Relaxed crystal structures

CuHgSBr (Pmma), relaxed in HSE06+D3:
{"group": "Pmma", "cell": {"a": 9.943, "b": 4.085, "c": 9.172}, "sites": [["Cu", "4i", 0.0783, 0, 0.2924], ["Hg", "2b", 0, 0.5, 0], ["Hg", "2f", 0.25, 0.5, 0.72], ["S", "4j", 0.0121, 0.5, 0.7421], ["Br", "2e", 0.25, 0, 0.0497], ["Br", "2e", 0.25, 0, 0.4803]]}

CuHgSeBr (Pmma), relaxed in HSE06+D3:
{"group": "Pmma", "cell": {"a": 9.898, "b": 4.3, "c": 9.393}, "sites": [["Cu", "4i", 0.1057, 0, 0.2796], ["Hg", "2b", 0, 0.5, 0], ["Hg", "2f", 0.25, 0.5, 0.7116], ["Se", "4j", -0.0006, 0.5, 0.7365], ["Br", "2e", 0.25, 0, 0.0452], ["Br", "2e", 0.25, 0, 0.4899]]}

AgHgSBr (Pmma), relaxed in HSE06+D3:
{"group": "Pmma", "cell": {"a": 9.465, "b": 4.632, "c": 9.457}, "sites": [["Ag", "4i", 0.0864, 0, 0.2925], ["Hg", "2b", 0, 0.5, 0], ["Hg", "2f", 0.25, 0.5, 0.7263], ["S", "4j", 0.0007, 0.5, 0.7504], ["Br", "2e", 0.25, 0, 0.0191], ["Br", "2e", 0.25, 0, 0.5238]]}

HgAuSBr (Pmma), relaxed in HSE06+D3:
{"group": "Pmma", "cell": {"a": 10.737, "b": 4.291, "c": 9.53}, "sites": [["Hg", "4i", 0.0726, 0, 0.2843], ["Au", "2b", 0, 0.5, 0], ["Au", "2f", 0.25, 0.5, 0.751], ["S", "4j", 0.0369, 0.5, 0.7617], ["Br", "2e", 0.25, 0, 0.0776], ["Br", "2e", 0.25, 0, 0.4823]]}

Au2S (Pn-3m), relaxed in HSE06+D3:
{"group": "Pn-3m", "origin": 1, "cell": {"a": 5.236}, "sites": [["S", "2a", 0, 0, 0], ["Au", "4b", 0.25, 0.25, 0.25]]}

AgHgSI (Pmma), relaxed in HSE06+D3:
{"group": "Pmma", "cell": {"a": 9.802, "b": 4.584, "c": 9.987}, "sites": [["Ag", "4i", 0.085, 0, 0.2891], ["Hg", "2b", 0, 0.5, 0], ["Hg", "2f", 0.25, 0.5, 0.7338], ["S", "4j", 0.0087, 0.5, 0.7616], ["I", "2e", 0.25, 0, 0.0245], ["I", "2e", 0.25, 0, 0.5165]]}

AgHgTeI (Pmma), relaxed in HSE06+D3:
{"group": "Pmma", "cell": {"a": 10.491, "b": 5.061, "c": 9.867}, "sites": [["Ag", "4i", 0.1065, 0, 0.2686], ["Hg", "2b", 0, 0.5, 0], ["Hg", "2f", 0.25, 0.5, 0.709], ["Te", "4j", -0.0032, 0.5, 0.7322], ["I", "2e", 0.25, 0, 0.0115], ["I", "2e", 0.25, 0, 0.5144]]}

Hg2AsBr (Pmma), relaxed in HSE06+D3:
{"group": "Pmma", "cell": {"a": 10.559, "b": 4.687, "c": 9.682}, "sites": [["Hg", "4i", 0.0666, 0, 0.2976], ["Hg", "2b", 0, 0.5, 0], ["Hg", "2f", 0.25, 0.5, 0.725], ["As", "4j", 0.015, 0.5, 0.7436], ["Br", "2e", 0.25, 0, 0.0573], ["Br", "2e", 0.25, 0, 0.5037]]}

CuHgSeI (Pmma), relaxed in HSE06+D3:
{"group": "Pmma", "cell": {"a": 10.247, "b": 4.318, "c": 9.836}, "sites": [["Cu", "4i", 0.0933, 0, 0.2807], ["Hg", "2b", 0, 0.5, 0], ["Hg", "2f", 0.25, 0.5, 0.7176], ["Se", "4j", 0.0072, 0.5, 0.747], ["I", "2e", 0.25, 0, 0.0479], ["I", "2e", 0.25, 0, 0.4859]]}

Cu2Hg2Se2IBr (Pmma), relaxed in HSE06+D3:
{"group": "Pmma", "cell": {"a": 10.34, "b": 4.302, "c": 9.247}, "sites": [["Cu", "4i", 0.089, 0, 0.2921], ["Hg", "2b", 0, 0.5, 0], ["Hg", "2f", 0.25, 0.5, 0.7092], ["Se", "4j", 0.0091, 0.5, 0.7306], ["I", "2e", 0.25, 0, 0.0438], ["Br", "2e", 0.25, 0, 0.4838]]}

Cu2Hg2Se2IBr (P21), relaxed in HSE06+D3:
{"group": "P2_1", "cell": {"a": 8.32, "b": 6.914, "c": 7.182, "beta": 89.85}, "sites": [["Hg", "2a", 0.0417, 0.0548, 0.0301], ["Hg", "2a", 0.4516, 0.048, 0.5286], ["Se", "2a", 0.1618, 0.3619, 0.1427], ["Se", "2a", 0.3316, 0.3612, 0.6302], ["Cu", "2a", 0.6198, 0.9627, 0.0551], ["Cu", "2a", 0.8948, 0.9831, 0.5466], ["I", "2a", 0.6404, 0.3392, 0.0947], ["Br", "2a", 0.8675, 0.3375, 0.5937]]}

Cu2Hg2Se2IBr (P21), relaxed in HSE06+D3:
{"group": "P2_1", "cell": {"a": 8.37, "b": 6.884, "c": 7.047, "beta": 89.91}, "sites": [["Hg", "2a", 0.0409, 0.058, -0.0337], ["Hg", "2a", 0.4532, 0.6016, 0.4693], ["Se", "2a", 0.1597, 0.3246, 0.1568], ["Se", "2a", 0.3337, 0.3242, 0.6465], ["Cu", "2a", 0.6244, 0.9491, 0.0314], ["Cu", "2a", 0.8894, 0.6859, 0.5243], ["I", "2a", 0.64, 0.3208, 0.0997], ["Br", "2a", 0.8676, 0.3353, 0.5959]]}

CuHgSeI (P2/m), relaxed in HSE06+D3:
{"group": "P2/m", "cell": {"a": 9.567, "b": 4.286, "c": 10.437, "beta": 89.95}, "sites": [["Cu", "2m", 0.258, 0, 0.3892], ["Cu", "2m", 0.3502, 0, 0.0296], ["Hg", "1b", 0, 0.5, 0], ["Hg", "1f", 0, 0.5, 0.5], ["Hg", "2n", 0.2748, 0.5, 0.7347], ["Se", "2n", 0.2593, 0.5, 0.4958], ["Se", "2n", 0.2617, 0.5, 0.9741], ["I", "2m", 0.0306, 0, 0.2417], ["I", "2m", 0.4795, 0, 0.2426]]}

CuHgSeI (P212121), relaxed in HSE06+D3:
{"group": "P2_12_12_1", "cell": {"a": 7.139, "b": 8.495, "c": 6.976}, "sites": [["Hg", "4a", 0.2202, 0.0445, 0.7258], ["Se", "4a", 0.393, 0.1618, 0.001], ["Cu", "4a", 0.2891, 0.6227, 0.6263], ["I", "4a", 0.3515, 0.6346, 0.9952]]}

CuHgSeI (Pna21), relaxed in HSE06+D3:
{"group": "Pna2_1", "cell": {"a": 7.265, "b": 8.457, "c": 7.008}, "sites": [["Hg", "4a", 0.0323, 0.0492, 0.052], ["Se", "4a", 0.1267, 0.1626, 0.3662], ["Cu", "4a", 0.0615, 0.6194, 0.9698], ["I", "4a", 0.094, 0.6343, 0.3434]]}
